Relaxed structures: Hg0.625Cd0.375S/CdS on InP(001)

Each layer is strained to the substrate's lattice, and an alloy is one quasirandom cell.

A superlattice of the two layers (Cd31Hg17S48), relaxed in r2SCAN:
96
Lattice="8.3226 0 0 0 8.3226 0 0 0 35.1928" pbc="T T T"
Hg 0.001 0 0.736
Hg 4.162 0 0.73
Cd 4.158 4.161 0.741
Hg 8.32 4.161 0.734
S 2.082 0 2.223
S 6.242 0 2.22
S 2.089 4.161 2.209
S 6.229 4.161 2.205
Hg 2.083 2.084 3.702
Hg 6.238 2.085 3.698
Hg 2.083 6.238 3.702
Hg 6.238 6.238 3.698
S 4.163 2.082 5.195
S 8.32 2.093 5.183
S 4.163 6.24 5.195
S 8.32 6.229 5.183
Cd 4.169 0 6.639
Cd 4.172 4.161 6.647
Hg 8.312 0 6.653
Cd 8.313 4.161 6.654
S 2.096 0 8.106
S 6.221 0 8.133
S 2.083 4.161 8.088
S 6.242 4.161 8.118
Hg 2.091 2.086 9.585
Cd 6.239 2.085 9.579
Hg 2.091 6.237 9.585
Cd 6.239 6.238 9.579
S 8.313 2.081 11.043
S 8.313 6.242 11.043
S 4.179 2.098 11.064
S 4.179 6.225 11.064
Hg 0 0 12.529
Hg 4.165 0 12.528
Cd 4.157 4.161 12.541
Hg 8.317 4.161 12.533
S 2.082 0 14.01
S 6.245 0 14.02
S 2.086 4.161 14.003
S 6.228 4.161 14.01
Hg 2.08 2.083 15.495
Hg 6.241 2.084 15.5
Hg 2.08 6.24 15.495
Hg 6.241 6.239 15.5
S 0.001 2.081 16.986
S 4.159 2.081 16.989
S 0.001 6.241 16.986
S 4.159 6.241 16.989
Cd 0 0 18.436
Cd 4.16 0 18.438
Cd 0.001 4.161 18.438
Cd 4.16 4.161 18.439
S 2.079 0 19.894
S 6.242 0 19.893
S 2.08 4.161 19.896
S 6.242 4.161 19.894
Cd 6.242 2.08 21.349
Cd 6.242 6.242 21.349
Cd 2.08 2.08 21.351
Cd 2.08 6.242 21.351
S -0.001 2.08 22.807
S 4.161 2.08 22.806
S -0.001 6.242 22.807
S 4.161 6.242 22.806
Cd 0 0 24.262
Cd 4.161 0 24.262
Cd 0 4.161 24.262
Cd 4.161 4.161 24.262
S 2.08 0 25.717
S 6.242 0 25.717
S 2.08 4.161 25.717
S 6.242 4.161 25.717
Cd 2.08 2.081 27.172
Cd 6.242 2.081 27.172
Cd 2.08 6.242 27.172
Cd 6.242 6.242 27.172
S 0 2.08 28.629
S 4.161 2.08 28.627
S 0 6.243 28.629
S 4.161 6.242 28.627
Cd -0.001 0 30.086
Cd 4.161 0 30.083
Cd 0 4.161 30.083
Cd 4.161 4.161 30.082
S 2.082 0 31.541
S 6.24 0 31.542
S 2.081 4.161 31.539
S 6.241 4.161 31.539
Cd 2.085 2.081 32.995
Cd 6.237 2.081 32.996
Cd 2.085 6.242 32.995
Cd 6.237 6.242 32.996
S 0 2.079 34.441
S 0 6.243 34.441
S 4.161 2.098 34.455
S 4.161 6.224 34.455
